Relaxed structures: Pnma LaInO3(001) on Fd-3m Ge(110)

1 cell of LaInO3(001) on 2 of Ge(110), with [100] along [001]; the film is strained by −2.7% and −4.8% in the plane and +3.8% along its normal. The learned potential PET-MAD placed the film on the substrate, for up to three pairs of terminations. DFT then relaxed up to 6 Å on each side of the interface, with the rest of the substrate held and the rest of the film rigid, and the same atoms of each slab alone.

The interface (44 Ge, 4 H, 14 In, 14 La and 42 O atoms), relaxed in r2SCAN+rVV10:
118
Lattice="0 5.658 0 -8.0016 0 0 0 0 56" pbc="T T F"
H -7.991 1.942 6.695
H -3.99 1.942 6.695
H -6 5.136 6.692
H -1.999 5.136 6.692
Ge -7.998 2.852 7.938
Ge -3.997 2.852 7.938
Ge -5.997 4.229 7.937
Ge -1.997 4.229 7.937
Ge -5.998 0.001 9.909
Ge -1.997 0.001 9.909
Ge -7.998 1.418 9.909
Ge -3.997 1.418 9.909
Ge -8 2.829 11.911
Ge -3.999 2.829 11.911
Ge -5.999 4.246 11.911
Ge -1.998 4.246 11.911
Ge -6.001 0 13.912
Ge -2 0 13.912
Ge -4.001 1.415 13.912
Ge 0 1.415 13.912
Ge -4.001 2.829 15.912
Ge 0 2.829 15.912
Ge -6.001 4.244 15.912
Ge -2 4.244 15.912
Ge -6.001 0 17.913
Ge -2 0 17.913
Ge -4.001 1.415 17.913
Ge 0 1.415 17.913
Ge -4.001 2.829 19.913
Ge 0 2.829 19.913
Ge -6.001 4.244 19.913
Ge -2 4.244 19.913
Ge -6.001 0 21.913
Ge -2 0 21.913
Ge -4.001 1.415 21.913
Ge 0 1.415 21.913
Ge -3.988 2.816 23.922
Ge -0.002 2.833 23.914
Ge -5.99 4.228 23.904
Ge -2.001 4.241 23.91
Ge -6.015 0.026 25.864
Ge -3.989 1.404 25.93
Ge -0.004 1.395 25.895
Ge -2.008 5.643 25.915
Ge -1.863 4.112 27.83
Ge -5.913 4.184 27.774
Ge -7.976 2.61 27.998
Ge -4.055 2.687 28.001
O -5.598 5.025 29.384
O -1.424 4.967 29.404
In -5.289 1.4 30.216
In -1.242 1.355 30.273
O -3.268 1.059 30.593
La -7.399 4.207 30.801
La -3.364 4.387 30.884
O -7.261 1.017 31.011
O -5.177 2.977 31.676
O -1.526 2.972 31.692
O -4.927 0.077 32.394
O -1.551 0.077 32.354
O -7.288 4.232 33.047
La -3.241 1.371 33.357
La -7.258 1.024 33.502
In -5.295 4.018 33.601
In -1.28 4.029 33.608
O -3.286 3.761 34.085
O -0.814 2.308 34.739
O -5.756 2.321 34.763
O -5.748 5.147 35.323
O -0.813 5.16 35.316
O -3.285 0.981 35.834
In -5.283 1.196 36.513
In -1.282 1.198 36.513
La -7.278 3.781 36.463
La -3.288 4.272 36.567
O -7.28 1.414 37.192
O -4.822 2.905 37.705
O -1.754 2.89 37.715
O -4.819 0.075 38.29
O -1.749 0.063 38.284
O -7.281 4.24 38.804
La -3.286 1.444 39.429
La -7.278 0.952 39.532
In -5.284 4.027 39.484
In -1.282 4.028 39.485
O -3.286 3.811 40.162
O -5.745 2.316 40.672
O -0.814 2.331 40.68
O -5.748 5.147 41.261
O -0.813 5.16 41.255
O -3.285 0.981 41.773
La -7.278 3.781 42.402
In -5.283 1.196 42.451
In -1.282 1.198 42.452
La -3.288 4.272 42.505
O -7.28 1.414 43.13
O -4.822 2.905 43.643
O -1.754 2.89 43.654
O -4.794 0.058 44.21
O -1.774 0.053 44.206
O -7.283 4.245 44.743
La -7.282 0.951 45.44
La -3.279 1.418 45.413
In -5.298 4.04 45.43
In -1.267 4.039 45.428
O -3.282 3.805 46.092
O -5.607 2.224 46.454
O -0.955 2.225 46.459
O -5.699 5.212 47.203
O -0.869 5.21 47.205
O -3.282 0.951 48.161
In -5.387 1.364 48.367
In -1.179 1.364 48.37
La -3.281 4.145 48.38
La -7.285 4.181 48.727
O -7.284 0.854 49.194
O -5.185 3.209 49.306
O -1.383 3.207 49.311

The strained slab of Pnma LaInO3(001) alone (14 In, 14 La and 42 O atoms), relaxed in r2SCAN+rVV10:
70
Lattice="0 5.658 0 -8.0016 0 0 0 0 33.6" pbc="T T F"
O -5.373 4.817 6.981
O -1.188 4.818 6.98
O -3.28 1.504 7.101
La -3.28 3.844 7.549
In -5.186 1.008 7.914
In -1.374 1.008 7.913
La -7.282 3.884 7.896
O -7.281 1.442 8.087
O -4.869 2.811 9.083
O -1.688 2.813 9.083
O -4.956 0.151 9.817
O -1.602 0.152 9.816
O -7.279 4.221 10.189
La -3.279 1.419 10.847
In -5.266 3.999 10.848
In -1.292 4.001 10.85
La -7.282 0.972 10.877
O -3.279 3.788 11.527
O -5.763 2.316 12.067
O -0.791 2.322 12.071
O -5.743 5.128 12.639
O -0.808 5.141 12.632
O -3.28 0.961 13.15
In -5.278 1.177 13.828
In -1.277 1.179 13.829
La -7.273 3.761 13.779
La -3.283 4.253 13.883
O -7.275 1.395 14.507
O -4.817 2.886 15.02
O -1.749 2.871 15.031
O -1.744 0.044 15.6
O -4.814 0.055 15.606
O -7.276 4.221 16.12
La -3.281 1.425 16.745
La -7.273 0.932 16.847
In -5.279 4.007 16.8
In -1.277 4.009 16.8
O -3.281 3.792 17.478
O -5.739 2.297 17.988
O -0.809 2.311 17.995
O -5.743 5.128 18.577
O -0.808 5.141 18.57
O -3.28 0.961 19.088
La -7.273 3.761 19.718
In -5.278 1.177 19.767
In -1.277 1.179 19.767
La -3.283 4.253 19.821
O -7.275 1.395 20.446
O -4.817 2.886 20.959
O -1.749 2.871 20.969
O -4.789 0.039 21.526
O -1.769 0.033 21.522
O -7.278 4.226 22.059
La -3.274 1.399 22.729
In -5.293 4.021 22.746
In -1.262 4.019 22.744
La -7.277 0.931 22.755
O -3.277 3.786 23.407
O -5.602 2.205 23.77
O -0.95 2.206 23.775
O -5.694 5.193 24.519
O -0.864 5.191 24.52
O -3.277 0.932 25.476
In -5.382 1.345 25.682
In -1.174 1.345 25.686
La -3.276 4.125 25.696
La -7.28 4.161 26.042
O -7.279 0.834 26.51
O -5.18 3.189 26.621
O -1.378 3.188 26.627
